Relaxed point defects in Hf2SeSO2 (P21)

Each is one defect in a periodic cell, named by the atoms that it adds and removes. Nearby atoms may have rearranged, and its site needn't be the most stable one. Unless it was free, the lattice is the bulk crystal's, which may come from another functional.

N in place of one O atom (Hf16NO15S8Se8, charge +1), relaxed in r2SCAN:
48
Lattice="5.7035 -5.7443 5.7101 5.7035 5.7443 5.7101 -5.7888 -5.7443 5.7753" pbc="T T T"
O -1.995 -2.01 2.337
S 0.965 -1.923 3.337
O 1.947 0.85 3.42
Hf 3.284 -3.299 3.781
Hf 3.26 2.413 3.782
Hf -2.468 -3.31 3.88
Hf 0.381 0.401 4.701
O 4.845 -3.724 5.128
O -0.878 -3.742 5.166
Se 3.717 -0.905 5.217
N 4.749 1.882 5.209
Se 1.947 -3.762 6.224
Se -3.841 -3.798 6.294
O 0.808 -0.856 6.33
Se 1.91 1.941 6.274
Hf -0.471 -2.457 6.771
Hf 5.293 -2.472 6.763
Hf 5.269 3.252 6.773
Hf -3.385 -6.18 7.629
Hf 2.415 -6.182 7.634
Hf 2.375 -0.443 7.65
O -2.036 -7.727 8.023
O -2.024 -1.98 8.045
O 3.717 -1.997 8.029
S -1.021 -4.773 8.121
S 4.73 -4.784 8.115
S 4.706 0.945 8.125
S 0.914 -7.653 9.067
O 1.931 -4.848 9.137
S 0.894 -1.915 9.095
S 6.661 -1.907 9.05
O 7.674 0.877 9.112
O 1.901 0.884 9.169
Hf 3.254 -3.31 9.573
Hf 0.37 -5.368 10.446
Hf 6.109 0.416 10.406
Hf 0.335 0.413 10.452
Se 3.706 -6.669 10.928
O 4.833 -3.727 10.877
Se 3.713 -0.898 10.91
Se 9.456 -0.944 10.89
Se 1.868 -3.79 11.981
O 0.757 -0.869 12.05
O 6.534 -0.834 12.029
O 0.759 -6.619 12.074
Hf 5.253 -2.434 12.471
Hf 2.353 -6.186 13.354
S 4.681 -4.767 13.843

N in place of one O atom (Hf16NO15S8Se8, atomic moments summing to 0.7 μB), loosely relaxed in r2SCAN:
48
Lattice="5.7035 -5.7443 5.7101 5.7035 5.7443 5.7101 -5.7888 -5.7443 5.7753" pbc="T T T"
O -2.006 -1.999 2.338
S 0.965 -1.912 3.334
O 1.948 0.856 3.412
Hf 3.281 -3.304 3.818
Hf 3.264 2.421 3.798
Hf -2.473 -3.311 3.87
Hf 0.388 0.4 4.7
O 4.857 -3.724 5.135
O -0.884 -3.742 5.16
Se 3.746 -0.909 5.214
N 4.794 1.932 5.187
Se 1.924 -3.795 6.235
Se -3.84 -3.798 6.287
O 0.802 -0.868 6.322
Se 1.915 1.933 6.252
Hf -0.474 -2.464 6.769
Hf 5.28 -2.458 6.755
Hf 5.265 3.288 6.764
Hf -3.365 -6.181 7.637
Hf 2.396 -6.179 7.614
Hf 2.379 -0.442 7.629
O -2.027 -1.98 8.05
O 3.707 -1.998 8.036
O -2.031 -7.73 8.062
S -1.015 -4.769 8.13
S 4.73 -4.779 8.119
S 4.713 0.962 8.124
S 6.653 -1.9 9.038
S 0.913 -7.657 9.058
O 1.933 -4.859 9.138
S 0.895 -1.922 9.085
O 7.662 0.881 9.113
O 1.907 0.872 9.163
Hf 3.252 -3.317 9.573
Hf 0.366 -5.359 10.439
Hf 6.099 0.414 10.408
Se 3.705 -6.676 10.935
O 4.83 -3.74 10.879
Se 3.713 -0.928 10.932
Se 9.465 -0.935 10.895
Se 1.867 -3.792 11.981
O 0.769 -0.857 12.049
O 6.519 -0.861 12.017
O 0.762 -6.619 12.068
Hf 5.241 -2.452 12.485
Hf 2.349 -6.181 13.355
S 4.677 -4.768 13.86
Hf 6.042 -5.326 16.161
